Relaxed structures: V2Mo7

One point defect at a time was put into V2Mo7: V vacancy; Mo-on-V antisite; N interstitial. The perfect cell has 36 atoms. Its lattice was held, and the atoms relaxed.

V2Mo7 (P-3m1), relaxed in r2SCAN:
{"group": "P-3m1", "cell": {"a": 4.394, "c": 8.118}, "sites": [["Mo", "1a", 0, 0, 0], ["Mo", "2c", 0, 0, 0.3325], ["Mo", "2d", "1/3", "2/3", 0.1114], ["Mo", "2d", "1/3", "2/3", 0.4424], ["V", "2d", "1/3", "2/3", 0.7786]]}

V2Mo7 (P-3m1), relaxed in PBEsol:
{"group": "P-3m1", "cell": {"a": 4.364, "c": 8.065}, "sites": [["Mo", "1a", 0, 0, 0], ["Mo", "2c", 0, 0, 0.3322], ["Mo", "2d", "1/3", "2/3", 0.5573], ["Mo", "2d", "1/3", "2/3", 0.8886], ["V", "2d", "1/3", "2/3", 0.2215]]}

A neutral V vacancy in V2Mo7 (P-3m1), 36-atom cell, relaxed in r2SCAN:
{"group": "P3m1", "cell": {"a": 8.788, "c": 8.118}, "sites": [["Mo", "1a", 0, 0, 0.5588], ["Mo", "1a", 0, 0, 0.8887], ["Mo", "1b", "1/3", "2/3", 0.1122], ["Mo", "1b", "1/3", "2/3", 0.4407], ["Mo", "1c", "2/3", "1/3", 0.3344], ["Mo", "1c", "2/3", "1/3", 0.6683], ["Mo", "1c", "2/3", "1/3", 0.9986], ["Mo", "3d", 0.0016, 0.5008, 0.5581], ["Mo", "3d", 0.0022, 0.5011, 0.8867], ["Mo", "3d", 0.1669, 0.3338, 0.3335], ["Mo", "3d", 0.1674, 0.3348, 0.6695], ["Mo", "3d", 0.1675, 0.3351, 0.9995], ["Mo", "3d", 0.3332, 0.1666, 0.4426], ["Mo", "3d", 0.3335, 0.1668, 0.1112], ["V", "1a", 0, 0, 0.2189], ["V", "3d", 0.0012, 0.5006, 0.2204], ["V", "3d", 0.3332, 0.1666, 0.7787]]}

A neutral V vacancy in V2Mo7 (P-3m1), 36-atom cell, relaxed in PBEsol:
{"group": "P3m1", "cell": {"a": 8.727, "c": 8.065}, "sites": [["Mo", "1a", 0, 0, 0.5587], ["Mo", "1a", 0, 0, 0.8887], ["Mo", "1b", "1/3", "2/3", 0.334], ["Mo", "1b", "1/3", "2/3", 0.6683], ["Mo", "1b", "1/3", "2/3", 0.9985], ["Mo", "1c", "2/3", "1/3", 0.1117], ["Mo", "1c", "2/3", "1/3", 0.4412], ["Mo", "3d", 0.1666, 0.3333, 0.1112], ["Mo", "3d", 0.1667, 0.3334, 0.4429], ["Mo", "3d", 0.3337, 0.1669, 0.3334], ["Mo", "3d", 0.3349, 0.1675, 0.6695], ["Mo", "3d", 0.335, 0.1675, 0.9994], ["Mo", "3d", 0.5008, 0.0016, 0.5579], ["Mo", "3d", 0.501, 0.002, 0.887], ["V", "1a", 0, 0, 0.2193], ["V", "3d", 0.1666, 0.3332, 0.7786], ["V", "3d", 0.5005, 0.0011, 0.2205]]}

A neutral Mo-on-V antisite in V2Mo7 (P-3m1), 36-atom cell, relaxed in r2SCAN:
{"group": "P3m1", "cell": {"a": 8.788, "c": 8.118}, "sites": [["Mo", "1a", 0, 0, 0.0004], ["Mo", "1a", 0, 0, 0.3322], ["Mo", "1a", 0, 0, 0.6674], ["Mo", "1b", "1/3", "2/3", 0.557], ["Mo", "1b", "1/3", "2/3", 0.889], ["Mo", "1c", "2/3", "1/3", 0.1123], ["Mo", "1c", "2/3", "1/3", 0.4414], ["Mo", "1c", "2/3", "1/3", 0.7784], ["Mo", "3d", 0.0017, 0.5008, 0.001], ["Mo", "3d", 0.0018, 0.5009, 0.6672], ["Mo", "3d", 0.1666, 0.3332, 0.1115], ["Mo", "3d", 0.1667, 0.3334, 0.4424], ["Mo", "3d", 0.3318, 0.1659, 0.8891], ["Mo", "3d", 0.3318, 0.1659, 0.5564], ["Mo", "3d", 0.5, 0, 0.3323], ["V", "1b", "1/3", "2/3", 0.2218], ["V", "3d", 0.1667, 0.3333, 0.7784], ["V", "3d", 0.3335, 0.1667, 0.2217]]}

A neutral Mo-on-V antisite in V2Mo7 (P-3m1), 36-atom cell, relaxed in PBEsol:
{"group": "P3m1", "cell": {"a": 8.727, "c": 8.065}, "sites": [["Mo", "1a", 0, 0, 0.5567], ["Mo", "1a", 0, 0, 0.889], ["Mo", "1b", "1/3", "2/3", 0.0005], ["Mo", "1b", "1/3", "2/3", 0.3321], ["Mo", "1b", "1/3", "2/3", 0.6677], ["Mo", "1c", "2/3", "1/3", 0.1124], ["Mo", "1c", "2/3", "1/3", 0.4415], ["Mo", "1c", "2/3", "1/3", 0.7783], ["Mo", "3d", 0.0014, 0.5007, 0.5562], ["Mo", "3d", 0.0017, 0.5008, 0.8893], ["Mo", "3d", 0.1666, 0.3332, 0.4426], ["Mo", "3d", 0.1668, 0.3335, 0.1114], ["Mo", "3d", 0.3314, 0.1657, 0.6674], ["Mo", "3d", 0.3318, 0.1659, 0.001], ["Mo", "3d", 0.3333, 0.1667, 0.332], ["V", "1a", 0, 0, 0.2217], ["V", "3d", 0.1667, 0.3333, 0.7784], ["V", "3d", 0.5001, 0.0001, 0.2218]]}

A neutral N interstitial in V2Mo7 (P-3m1), 36-atom cell, relaxed in r2SCAN:
37
Lattice="0 0 -8.1184 4.3938 -7.6102 0 -8.7875 0 0" pbc="T T T"
Mo -2.162 -3.824 -8.09
Mo -8.754 -0.021 -8.09
Mo -4.359 -0.02 -8.099
Mo -2.128 -6.382 -7.189
Mo 2.24 -6.332 -7.193
N -5.418 -4.482 -7.158
Mo -4.381 -2.579 -7.193
Mo -0.018 -2.527 -7.194
V 0.028 -5.091 -6.299
V -6.562 -1.284 -6.299
V -2.179 -1.279 -6.297
V -4.137 -5.222 -6.099
Mo -6.549 -3.829 -5.426
Mo -2.132 -3.811 -5.371
Mo -8.75 -0.053 -5.371
Mo -4.343 -0.029 -5.412
Mo -2.124 -6.384 -4.467
Mo 2.236 -6.376 -4.483
Mo -4.344 -2.554 -4.483
Mo 0.024 -2.55 -4.497
Mo 0.04 -5.091 -3.589
Mo -6.555 -1.294 -3.589
Mo -2.177 -1.28 -3.565
Mo -4.353 -5.097 -3.533
Mo -6.568 -3.818 -2.728
Mo -2.179 -3.825 -2.663
Mo -8.761 -0.006 -2.663
Mo -4.351 -0.024 -2.679
V -2.166 -6.36 -1.774
V 2.213 -6.352 -1.782
V -4.377 -2.545 -1.782
V -0.031 -2.519 -1.821
Mo -0.015 -5.103 -0.911
Mo -2.189 -1.273 -0.865
Mo -6.573 -1.24 -0.911
Mo -4.382 -5.08 -0.846
Mo 1.999 -3.691 -0.156

A neutral N interstitial in V2Mo7 (P-3m1), 36-atom cell, relaxed in PBEsol:
37
Lattice="0 0 -8.0648 4.3636 -7.558 0 -8.7272 0 0" pbc="T T T"
Mo -2.149 -3.799 -8.035
Mo -8.693 -0.019 -8.035
Mo -4.328 -0.021 -8.045
Mo -2.111 -6.339 -7.141
Mo 2.228 -6.283 -7.145
N -5.382 -4.451 -7.112
Mo -4.354 -2.567 -7.145
Mo -0.021 -2.507 -7.143
V 0.028 -5.054 -6.259
V -6.518 -1.276 -6.259
V -2.163 -1.27 -6.254
V -4.103 -5.189 -6.052
Mo -6.501 -3.805 -5.395
Mo -4.311 -0.031 -5.38
Mo -2.117 -3.786 -5.336
Mo -8.689 -0.053 -5.336
Mo 2.223 -6.332 -4.453
Mo -4.313 -2.538 -4.453
Mo 0.022 -2.532 -4.465
Mo -2.107 -6.342 -4.436
Mo 0.041 -5.056 -3.569
Mo -6.509 -1.287 -3.569
Mo -4.323 -5.062 -3.509
Mo -2.162 -1.271 -3.541
Mo -6.523 -3.792 -2.711
Mo -4.32 -0.025 -2.661
Mo -2.164 -3.798 -2.643
Mo -8.702 -0.006 -2.643
V -2.149 -6.317 -1.764
V 2.196 -6.307 -1.77
V -4.349 -2.527 -1.77
V -0.033 -2.5 -1.809
Mo -0.018 -5.071 -0.907
Mo -2.175 -1.263 -0.858
Mo -6.527 -1.228 -0.907
Mo -4.356 -5.043 -0.837
Mo 1.979 -3.662 -0.16
